Relaxed structures from a DFT study of the reaction Hf-O + HCl → Hf-Cl + H-O of one molecule with one Hf-O bond in amorphous HfO2

They can include metastable forms, forms that only their symmetry keeps from distorting, and reference structures, such as a clean host or a free molecule. Many lattices were held, and may come from another functional. Learned potentials proposed many of the starting structures, and made any amorphous part.

A cell of the film after the reaction (1 Cl, 1 H, 36 Hf and 72 O atoms), relaxed in r2SCAN+rVV10:
110
Lattice="10.5653 0.1429 -0.1577 0.1421 10.8623 -0.1032 -0.16 -0.1012 11.0849" pbc="T T T"
O 4.477 1.275 0.077
Hf 7.627 8.985 0.132
O 4.25 3.853 0.199
Hf 1.584 9.404 0.234
Hf 10.626 6.485 0.373
O 8.533 10.777 0.499
O 0.393 0.299 0.646
O 6.904 2.327 0.603
Hf 5.431 5.961 0.819
O 10.314 4.491 1.046
O 6.071 7.876 1.071
Hf 8.391 3.704 1.207
Hf 2.374 4.208 1.263
Hf 4.317 10.556 1.324
O 3.608 5.951 1.541
O 0.734 8.131 1.481
Hf 5.179 2.618 1.67
O 6.264 10.346 1.708
O 9.259 2.023 1.939
O 6.383 4.413 1.988
O 2.298 10.295 2.005
O 9.589 6.57 2.215
O 8.225 8.891 2.221
Hf 7.865 0.484 2.509
Hf 0.501 1.024 2.504
O 3.747 1.418 2.473
O 1.607 5.603 2.543
O 1.372 2.964 2.751
O 3.931 3.85 2.949
O 5.419 6.464 3.022
Hf 10.136 8.377 3.03
O 4.369 9.229 3.046
Hf 6.29 8.539 3.133
O 9.934 10.568 3.12
O 6.355 1.9 3.161
O 8.595 4.355 3.154
H 8.44 6.707 3.18
Hf 0.051 4.688 3.488
Hf 3.514 5.814 3.647
O 7.663 6.879 3.835
Hf 6.758 4.997 3.906
O 1.643 0.867 4.17
Hf 2.951 2.466 4.247
Hf 2.867 10.041 4.176
O 7.183 10.372 4.195
O 1.247 8.872 4.283
O 8.524 1.528 4.386
O 0.345 6.419 4.579
O 4.152 0.614 4.84
O 2.39 4.466 4.881
O 9.339 8.527 4.934
O 0.032 3.377 5.112
Hf 6.307 1.387 5.157
O 5.107 5.337 5.182
O 3.145 7.289 5.188
O 5.944 8.081 5.212
Hf 9.087 10.596 5.292
O 7.005 3.433 5.437
O 4.666 2.693 5.793
Cl 8.816 5.395 5.855
Hf 1.212 7.568 5.885
Hf 9.003 2.766 6.024
Hf 7.768 7.654 6.003
O 10.339 0.861 6.309
O 2.246 2.268 6.339
O 2.646 10.236 6.325
O 7.835 1.164 6.614
Hf 1.345 4.03 6.642
Hf 4.658 7.174 6.613
O 8.01 9.501 6.698
Hf 3.722 0.99 6.859
Hf 5.497 4.189 6.93
O 5.583 0.451 7.004
O 6.426 6.215 7.202
O 0.393 8.897 7.236
O 1.256 6.049 7.316
O 10.204 3.612 7.523
O 3.94 5.328 7.535
O 5.538 8.704 7.746
Hf 0.987 -0.03 7.847
O 8.71 7.246 7.822
Hf 6.877 10.289 8.149
O 7.216 4 8.168
O 3.288 7.728 8.163
O 4.89 2.794 8.61
O 2.773 0.753 8.678
O 2.074 3.82 8.676
Hf 10.05 8.3 8.821
Hf 7.705 5.871 8.993
Hf 2.516 5.96 9.036
O 0.106 1.421 9.069
O 7.416 1.101 9.206
O 8.611 9.703 9.237
O 0.519 9.896 9.53
Hf 4.755 8.255 9.586
Hf 6.668 2.804 9.723
Hf 0.11 3.44 9.72
O 9.608 5.387 9.671
O 6.605 7.302 9.83
Hf 3.259 2.328 9.877
O 1.102 7.448 10.038
O 6.018 9.817 10.027
Hf 9.294 0.633 10.142
O 4.164 6.372 10.201
O 8.921 2.759 10.38
O 7 4.746 10.715
O 1.486 5.129 10.735
O 9.09 7.691 10.676
O 3.398 9.265 10.886
O 1.621 2.586 11.014
